Relaxed point defects in Dy5Co2Ru (I4/mcm)

Each is one defect in a periodic cell, named by the atoms that it adds and removes. Nearby atoms may have rearranged, and its site needn't be the most stable one. Unless it was free, the lattice is the bulk crystal's, which may come from another functional.

One Dy vacancy (Co16Dy39Ru8, net moment 5.2 μB), relaxed in r2SCAN:
63
Lattice="-7.0221 -7.0221 0 7.0221 -7.0221 0 0 0 14.4143" pbc="T T T"
Co 0.832 -11.042 0
Co -0.836 -9.665 0
Co -4.02 -7.854 0
Co 2.643 -7.858 0
Dy 0 -7.022 0
Co -2.643 -6.186 0
Co 4.02 -6.19 0
Co 0.836 -4.379 0
Dy -3.511 -3.511 0
Dy 3.511 -3.511 0
Co -0.832 -3.002 0
Dy -1.185 -11.898 1.885
Dy 4.876 -8.207 1.885
Dy -4.876 -5.838 1.885
Dy 1.185 -2.147 1.885
Dy 1.282 -9.278 2.132
Dy -2.256 -8.304 2.132
Dy 2.256 -5.74 2.132
Dy -1.282 -4.766 2.132
Ru -3.511 -3.511 3.579
Ru 3.511 -3.511 3.579
Ru 0 0 3.623
Ru 0 -7.022 3.7
Dy 1.278 -11.794 5.048
Dy -4.772 -8.3 5.048
Dy 4.772 -5.744 5.048
Dy -1.278 -2.25 5.048
Dy -1.239 -9.301 5.144
Dy 2.279 -8.261 5.144
Dy -2.279 -5.783 5.144
Dy 1.239 -4.743 5.144
Co -0.764 -11.33 7.207
Co 0.779 -9.808 7.207
Co -2.786 -7.801 7.207
Co 4.308 -7.787 7.207
Dy 0 -7.022 7.207
Co -4.308 -6.258 7.207
Co 2.786 -6.243 7.207
Co -0.779 -4.236 7.207
Dy -3.511 -3.511 7.207
Dy 3.511 -3.511 7.207
Co 0.764 -2.714 7.207
Dy 0 0 7.207
Dy -1.239 -9.301 9.27
Dy 2.279 -8.261 9.27
Dy -2.279 -5.783 9.27
Dy 1.239 -4.743 9.27
Dy 1.278 -11.794 9.366
Dy -4.772 -8.3 9.366
Dy 4.772 -5.744 9.366
Dy -1.278 -2.25 9.366
Ru 0 -7.022 10.714
Ru -3.511 -3.511 10.835
Ru 3.511 -3.511 10.835
Ru 0 0 10.791
Dy 1.282 -9.278 12.283
Dy -2.256 -8.304 12.283
Dy 2.256 -5.74 12.283
Dy -1.282 -4.766 12.283
Dy -1.185 -11.898 12.53
Dy 4.876 -8.207 12.53
Dy -4.876 -5.838 12.53
Dy 1.185 -2.147 12.53

One Co vacancy (Co15Dy40Ru8, net moment 4.8 μB), relaxed in r2SCAN:
63
Lattice="-7.0221 -7.0221 0 7.0221 -7.0221 0 0 0 14.4143" pbc="T T T"
Co 0.773 -11.28 0
Dy 3.54 -10.345 0
Co -0.747 -9.76 0
Co -4.274 -7.785 0
Dy 0.188 -6.994 0
Co 3.528 -7.005 0
Dy 6.856 -7.023 0
Co -2.721 -6.233 0
Co 0.794 -4.279 0
Dy 3.51 -3.677 0
Co -0.768 -2.717 0
Dy -2.229 -8.279 2.013
Dy -4.768 -5.74 2.013
Dy -1.24 -4.751 2.046
Dy 1.265 -2.246 2.044
Dy -1.225 -11.758 2.137
Dy 1.248 -9.285 2.135
Dy 4.773 -8.26 2.212
Dy 2.273 -5.76 2.212
Ru -0.007 -14.017 3.577
Ru -3.484 -10.54 3.577
Ru 3.51 -10.503 3.576
Ru 0.03 -7.023 3.576
Dy 1.258 -11.768 5.101
Dy -1.235 -9.275 5.101
Dy -4.746 -8.257 5.099
Dy 2.274 -8.259 5.138
Dy -2.253 -5.764 5.1
Dy 4.771 -5.762 5.14
Dy 1.255 -4.742 5.161
Dy -1.231 -2.256 5.161
Co -0.754 -11.287 7.207
Dy -3.48 -10.501 7.207
Co 0.778 -9.755 7.207
Co -2.734 -7.777 7.207
Co 4.29 -7.779 7.207
Dy -6.99 -6.991 7.207
Dy -0.009 -7.03 7.207
Co -4.266 -6.245 7.207
Co 2.754 -6.243 7.207
Co -0.76 -4.271 7.207
Dy -3.519 -3.52 7.207
Co 0.784 -2.727 7.207
Dy 1.258 -11.768 9.313
Dy -1.235 -9.275 9.313
Dy -4.746 -8.257 9.315
Dy 2.274 -8.259 9.276
Dy -2.253 -5.764 9.315
Dy 4.771 -5.762 9.275
Dy 1.255 -4.742 9.253
Dy -1.231 -2.256 9.253
Ru -0.007 -14.017 10.838
Ru -3.484 -10.54 10.838
Ru 3.51 -10.503 10.838
Ru 0.03 -7.023 10.838
Dy 4.773 -8.26 12.202
Dy 2.273 -5.76 12.202
Dy -1.225 -11.758 12.278
Dy 1.248 -9.285 12.279
Dy -2.229 -8.279 12.401
Dy -4.768 -5.74 12.401
Dy -1.24 -4.751 12.368
Dy 1.265 -2.246 12.37

One Ru vacancy (Co16Dy40Ru7, net moment 6.2 μB), relaxed in r2SCAN:
63
Lattice="-7.0221 -7.0221 0 7.0221 -7.0221 0 0 0 14.4143" pbc="T T T"
Co 0.76 -11.328 0.047
Co -0.772 -9.781 0.002
Co -4.306 -7.782 0.047
Co 2.759 -7.795 0.002
Dy 0 -7.022 0.01
Co 4.306 -6.262 0.047
Co -2.759 -6.25 0.002
Co 0.772 -4.263 0.002
Co -0.76 -2.716 0.047
Dy -1.321 -11.719 2.037
Dy 4.697 -8.343 2.037
Dy -4.697 -5.701 2.037
Dy 1.321 -2.325 2.037
Dy 1.231 -9.307 2.087
Dy -2.285 -8.253 2.087
Dy 2.285 -5.791 2.087
Dy -1.231 -4.737 2.087
Ru 0 -7.022 3.604
Ru -3.511 -3.511 3.604
Ru 3.511 -3.511 3.604
Dy -1.231 -9.307 5.12
Dy 2.285 -8.253 5.12
Dy -2.285 -5.791 5.12
Dy 1.231 -4.737 5.12
Dy 1.321 -11.719 5.17
Dy -4.697 -8.343 5.17
Dy 4.697 -5.701 5.17
Dy -1.321 -2.325 5.17
Co -0.76 -11.328 7.16
Co 0.772 -9.781 7.205
Co -2.759 -7.795 7.205
Co 4.306 -7.782 7.16
Dy 0 -7.022 7.197
Co -4.306 -6.262 7.16
Co 2.759 -6.25 7.205
Co -0.772 -4.263 7.205
Co 0.76 -2.716 7.16
Dy -3.511 -3.511 7.271
Dy 3.511 -3.511 7.271
Dy 0 0 7.268
Dy 1.239 -11.773 9.303
Dy -1.236 -9.28 9.299
Dy -4.751 -8.261 9.303
Dy 2.258 -8.258 9.299
Dy -2.258 -5.786 9.299
Dy 4.751 -5.783 9.303
Dy 1.236 -4.764 9.299
Dy -1.239 -2.271 9.303
Ru 0 -7.022 10.811
Ru -3.511 -3.511 10.811
Ru 3.511 -3.511 10.811
Ru 0 0 10.811
Dy -1.239 -11.773 12.319
Dy 1.236 -9.28 12.322
Dy -2.258 -8.258 12.322
Dy 4.751 -8.261 12.319
Dy -4.751 -5.783 12.319
Dy 2.258 -5.786 12.322
Dy -1.236 -4.764 12.322
Dy 1.239 -2.271 12.319
Dy -3.511 -3.511 14.351
Dy 3.511 -3.511 14.351
Dy 0 0 14.354
